Relaxed point defects in La2Ga2Ge (Cmcm)

Each is one defect in a periodic cell, named by the atoms that it adds and removes. Nearby atoms may have rearranged, and its site needn't be the most stable one. Unless it was free, the lattice is the bulk crystal's, which may come from another functional.

One La vacancy (Ga40Ge20La39, net moment 2.5 μB), relaxed in r2SCAN:
99
Lattice="8.4658 0 4.4695 4.2329 0 -8.939 0 26.4729 4.4695" pbc="T T T"
La 4.235 1.891 -7.825
Ga 6.347 0.576 -5.586
Ga 6.35 3.059 -5.591
Ge 4.234 4.541 -5.587
Ge 8.467 4.54 -5.585
La 4.232 7.854 -5.587
La 6.349 11.341 -5.587
Ga 4.234 13.877 -5.604
Ga 4.238 16.378 -5.541
La 4.236 1.898 -3.354
La 2.117 5.384 -3.354
La 6.35 5.382 -3.353
La 10.583 5.384 -3.352
Ge 6.351 8.695 -3.356
Ge 10.583 8.7 -3.354
Ga 8.466 10.175 -3.35
Ga 4.251 12.661 -3.361
Ga 8.475 12.651 -3.353
La 6.357 15.148 -3.363
Ge 4.216 21.888 -3.364
Ga 6.349 23.373 -3.369
Ga 6.359 25.857 -3.352
La 8.465 1.891 -3.35
Ga 4.234 10.18 -3.347
La 4.235 18.608 -3.313
La 8.444 18.606 -3.348
La 10.611 21.06 -1.158
Ga 2.119 0.587 -1.115
Ga 6.338 0.587 -1.119
Ga 10.599 0.582 -1.12
Ga 2.117 3.065 -1.123
Ga 6.349 3.065 -1.12
Ga 10.584 3.062 -1.123
Ge 4.233 4.545 -1.117
Ge 8.467 4.541 -1.117
La 4.233 7.856 -1.117
La 8.466 7.855 -1.116
La 2.114 11.345 -1.117
La 6.349 11.337 -1.117
La 10.584 11.345 -1.116
Ga 4.21 13.833 -1.113
Ga 8.482 13.833 -1.123
Ga 4.226 16.299 -1.128
Ga 8.474 16.3 -1.117
Ge 2.132 17.767 -1.125
Ge 6.35 17.773 -1.117
Ge 10.568 17.768 -1.109
La 6.348 21.081 -1.116
La 4.238 24.547 -1.12
La 8.459 24.547 -1.111
La 4.231 1.898 1.117
La 8.466 1.893 1.117
La 2.116 5.383 1.117
La 6.349 5.384 1.116
Ge 2.115 8.699 1.116
Ge 6.348 8.695 1.119
Ge 10.582 8.699 1.116
Ga 4.233 10.175 1.124
Ga 8.464 10.18 1.116
Ga 4.231 12.651 1.117
Ga 8.452 12.66 1.125
La 6.343 15.148 1.124
La 2.108 15.188 1.11
La 10.582 15.163 1.116
La 4.256 18.605 1.109
La 8.464 18.607 1.075
Ge 4.222 21.89 1.145
Ge 8.48 21.887 1.129
Ga 2.133 23.411 1.114
Ga 6.35 23.372 1.146
Ga 10.582 23.37 1.124
Ga 2.124 25.88 1.12
Ga 6.347 25.857 1.119
Ga 10.587 25.858 1.118
Ga 6.349 3.062 3.349
Ga 4.233 16.302 3.346
Ga 8.461 16.377 3.296
Ge 6.317 17.766 3.328
La 2.059 21.055 3.32
Ga 6.328 0.582 3.356
Ge 8.466 4.541 3.353
La 4.234 7.852 3.353
La 8.467 7.854 3.353
La 6.349 11.341 3.354
Ga 4.231 13.837 3.351
Ga 8.462 13.876 3.367
Ge 2.151 17.767 3.377
La 6.406 21.054 3.388
La 10.553 21.06 3.397
La 4.233 24.56 3.354
La 8.47 24.567 3.353
Ga 8.466 10.182 5.591
Ga 8.469 12.667 5.587
La 6.359 15.188 5.591
Ge 4.243 21.889 5.56
Ge 8.465 22.002 5.588
Ga 6.332 23.411 5.597
Ga 6.347 25.88 5.586
La 8.461 24.568 7.825

One Ga vacancy (Ga39Ge20La40, net moment 0.4 μB), relaxed in r2SCAN:
99
Lattice="8.4658 0 4.4695 4.2329 0 -8.939 0 26.4729 4.4695" pbc="T T T"
La 4.233 1.906 -7.824
Ga 6.347 0.594 -5.587
Ga 6.348 3.07 -5.588
Ge 8.466 4.545 -5.585
Ge 4.232 4.554 -5.588
La 4.233 7.869 -5.584
La 6.315 11.325 -5.58
Ga 4.234 16.292 -5.589
Ga 4.25 13.81 -5.543
La 4.233 1.905 -3.353
La 8.466 1.905 -3.354
La 2.116 5.393 -3.353
La 6.347 5.393 -3.354
La 10.579 5.383 -3.355
Ge 6.342 8.7 -3.352
Ge 10.578 8.668 -3.352
Ga 8.575 12.63 -3.368
La 8.472 18.623 -3.357
Ge 4.233 21.927 -3.353
Ga 6.348 25.881 -3.352
Ga 4.226 10.183 -3.309
Ga 8.474 10.17 -3.348
Ga 4.223 12.663 -3.316
La 6.355 15.144 -3.34
La 4.234 18.623 -3.348
Ga 6.349 23.405 -3.345
Ga 8.447 13.822 -1.15
Ga 2.115 0.595 -1.118
Ga 6.347 0.595 -1.117
Ga 10.579 0.595 -1.117
Ga 2.116 3.072 -1.125
Ga 6.349 3.071 -1.124
Ga 10.583 3.071 -1.12
Ge 4.233 4.547 -1.117
Ge 8.466 4.546 -1.116
La 4.232 7.852 -1.108
La 8.468 7.851 -1.125
La 2.075 11.336 -1.096
La 6.349 11.328 -1.115
La 10.623 11.336 -1.135
Ga 4.246 13.823 -1.085
Ga 4.22 16.301 -1.105
Ga 8.478 16.3 -1.141
Ge 2.113 17.783 -1.113
Ge 6.349 17.775 -1.116
Ge 10.586 17.783 -1.121
La 6.349 21.085 -1.116
La 10.584 21.087 -1.117
La 4.233 24.569 -1.115
La 8.466 24.569 -1.116
La 4.233 1.905 1.115
La 8.466 1.906 1.115
La 2.12 5.383 1.118
La 6.352 5.392 1.117
Ge 2.12 8.667 1.116
Ge 6.356 8.7 1.116
Ge 10.582 8.704 1.117
Ga 4.224 10.17 1.131
Ga 8.473 10.182 1.087
Ga 4.132 12.63 1.133
Ga 8.48 12.662 1.081
La 2.063 15.108 1.12
La 6.344 15.144 1.101
La 10.582 15.16 1.115
La 4.226 18.623 1.12
La 8.464 18.623 1.111
Ge 4.233 21.927 1.116
Ge 8.466 21.927 1.116
Ga 2.116 23.404 1.124
Ga 6.35 23.405 1.122
Ga 10.582 23.405 1.121
Ga 2.117 25.88 1.117
Ga 6.352 25.881 1.117
Ga 10.586 25.881 1.118
Ga 6.351 3.071 3.342
La 6.383 11.326 3.35
Ga 8.448 13.81 3.307
Ga 4.232 16.297 3.346
Ga 8.464 16.292 3.345
Ga 6.348 0.595 3.352
Ge 8.468 4.554 3.355
La 4.233 7.853 3.354
La 8.466 7.869 3.352
Ga 4.228 13.816 3.352
Ge 2.118 17.774 3.352
Ge 6.348 17.773 3.354
La 2.116 21.087 3.354
La 6.35 21.087 3.352
La 10.582 21.087 3.353
La 4.233 24.569 3.354
La 8.466 24.57 3.354
Ga 8.466 10.219 5.589
La 6.404 15.109 5.582
La 8.466 18.615 5.586
Ge 4.233 21.927 5.586
Ge 8.466 21.926 5.586
Ga 6.35 23.404 5.59
Ga 6.354 25.881 5.587
La 8.466 24.57 7.823

One Ge vacancy (Ga40Ge19La40, net moment 0.8 μB), relaxed in r2SCAN:
99
Lattice="8.4658 0 4.4695 4.2329 0 -8.939 0 26.4729 4.4695" pbc="T T T"
La 4.229 1.906 -7.822
Ga 6.347 0.589 -5.587
Ga 6.349 3.065 -5.592
Ge 4.233 4.545 -5.586
Ge 8.466 4.544 -5.586
La 4.233 7.847 -5.586
La 6.349 11.328 -5.585
Ga 4.233 13.821 -5.585
Ga 4.233 16.294 -5.586
La 4.237 1.908 -3.352
La 8.47 1.906 -3.355
La 2.114 5.382 -3.354
La 6.348 5.383 -3.353
La 10.582 5.382 -3.353
Ge 6.349 8.686 -3.353
Ge 10.582 8.687 -3.353
Ga 4.237 12.639 -3.35
Ga 8.468 12.64 -3.351
La 6.353 15.136 -3.352
La 4.225 18.631 -3.366
La 8.482 18.628 -3.353
Ge 4.215 21.909 -3.384
Ga 6.301 25.874 -3.356
Ga 4.233 10.163 -3.348
Ga 8.465 10.165 -3.346
Ga 6.306 23.4 -3.338
La 10.546 21.099 -1.154
Ga 2.108 0.587 -1.122
Ga 6.347 0.587 -1.112
Ga 10.565 0.588 -1.111
Ga 2.112 3.066 -1.126
Ga 6.353 3.066 -1.121
Ga 10.58 3.066 -1.122
Ge 4.233 4.541 -1.117
Ge 8.466 4.544 -1.118
La 4.233 7.847 -1.116
La 8.466 7.847 -1.117
La 2.116 11.329 -1.116
La 6.349 11.328 -1.116
La 10.582 11.328 -1.115
Ga 4.232 13.827 -1.117
Ga 8.46 13.827 -1.117
Ga 4.238 16.304 -1.132
Ga 8.461 16.304 -1.114
Ge 2.123 17.772 -1.12
Ge 6.35 17.784 -1.116
Ge 10.576 17.772 -1.111
La 6.349 21.077 -1.115
La 4.233 24.567 -1.105
La 8.465 24.567 -1.127
La 4.229 1.908 1.114
La 8.466 1.897 1.115
La 2.117 5.382 1.116
La 6.35 5.382 1.115
Ge 2.116 8.686 1.116
Ge 6.349 8.687 1.116
Ge 10.582 8.687 1.116
Ga 4.233 10.164 1.122
Ga 8.466 10.164 1.122
Ga 4.235 12.64 1.117
Ga 8.467 12.639 1.116
La 2.115 15.137 1.116
La 6.346 15.136 1.114
La 10.582 15.133 1.116
La 4.217 18.628 1.117
La 8.473 18.631 1.129
Ge 8.482 21.909 1.149
Ge 4.289 21.959 1.134
Ga 2.105 23.353 1.127
Ga 6.392 23.401 1.119
Ga 10.582 23.394 1.123
Ga 2.161 25.848 1.121
Ga 6.405 25.874 1.122
Ga 10.585 25.872 1.118
Ga 6.365 0.588 3.346
Ga 6.351 3.066 3.343
Ga 4.233 16.299 3.347
Ga 8.466 16.294 3.339
Ge 6.346 17.77 3.348
La 2.14 21.092 3.317
Ge 8.465 4.544 3.354
La 4.234 7.847 3.353
La 8.465 7.848 3.353
La 6.349 11.328 3.354
Ga 4.231 13.825 3.352
Ga 8.46 13.821 3.35
Ge 2.121 17.77 3.359
La 6.326 21.092 3.393
La 10.618 21.1 3.392
La 4.232 24.565 3.354
La 8.474 24.555 3.392
Ga 8.466 10.163 5.592
Ga 8.47 12.638 5.587
La 6.352 15.136 5.586
La 8.466 18.546 5.587
Ge 4.176 21.959 5.57
Ga 6.361 23.352 5.585
Ga 6.308 25.848 5.584
La 8.456 24.554 7.786
